Relaxed structures: R3m GeTe(11-20) on Cmcm Ta3N5(001)

3 cells of GeTe(11-20) on 4 of Ta3N5(001), with [1-102] along [100]; the film is strained by +3.2% and −1.1% in the plane and +0.2% along its normal. The learned potential PET-MAD placed the film on the substrate, for up to three pairs of terminations. DFT then relaxed up to 6 Å on each side of the interface, with the rest of the substrate held and the rest of the film rigid, and the same atoms of each slab alone.

The strained slab of R3m GeTe(11-20) alone (33 Ge and 33 Te atoms), relaxed in r2SCAN+rVV10:
66
Lattice="-7.7481 0 0 0 -10.2404 0 0 0 34.56" pbc="T T F"
Te -0.247 -7.97 6.8
Te -2.83 -4.557 6.802
Te -5.411 -1.144 6.802
Ge -3.204 -9.871 6.994
Ge -5.786 -6.459 6.994
Ge -0.62 -3.047 6.996
Ge -6.982 -9.737 8.67
Ge -1.815 -6.323 8.671
Ge -4.399 -2.911 8.672
Te -4.159 -7.988 8.815
Te -6.741 -4.576 8.817
Te -1.578 -1.163 8.815
Te -0.305 -7.95 11.036
Te -2.89 -4.537 11.036
Te -5.471 -1.123 11.036
Ge -3.338 -9.709 11.121
Ge -5.92 -6.297 11.122
Ge -0.756 -2.883 11.121
Ge -7.153 -9.611 13.102
Te -4.224 -7.941 13.099
Ge -1.988 -6.198 13.102
Te -6.807 -4.527 13.099
Ge -4.57 -2.784 13.102
Te -1.642 -1.114 13.099
Ge -3.279 -9.611 15.194
Te -0.35 -7.941 15.192
Ge -5.862 -6.198 15.194
Te -2.933 -4.527 15.192
Ge -0.696 -2.784 15.194
Te -5.516 -1.114 15.192
Ge -7.153 -9.611 17.287
Te -4.224 -7.941 17.284
Ge -1.988 -6.198 17.287
Te -6.807 -4.527 17.284
Ge -4.57 -2.784 17.287
Te -1.642 -1.114 17.284
Ge -3.279 -9.611 19.379
Te -0.35 -7.941 19.376
Ge -5.862 -6.198 19.379
Te -2.933 -4.527 19.376
Ge -0.696 -2.784 19.379
Te -5.516 -1.114 19.376
Ge -7.153 -9.611 21.471
Te -4.224 -7.941 21.468
Ge -1.988 -6.198 21.471
Te -6.807 -4.527 21.468
Ge -4.57 -2.784 21.471
Te -1.642 -1.114 21.468
Ge -3.329 -9.693 23.463
Te -0.321 -7.946 23.529
Ge -5.912 -6.279 23.463
Te -2.904 -4.532 23.529
Ge -0.746 -2.866 23.463
Te -5.487 -1.119 23.529
Te -4.166 -7.971 25.779
Te -6.749 -4.557 25.779
Te -1.584 -1.144 25.779
Ge -6.984 -9.711 25.938
Ge -1.818 -6.298 25.938
Ge -4.401 -2.884 25.938
Ge -3.186 -9.834 27.599
Ge -5.769 -6.42 27.599
Ge -0.603 -3.007 27.599
Te -0.269 -7.951 27.817
Te -2.851 -4.538 27.817
Te -5.434 -1.124 27.817
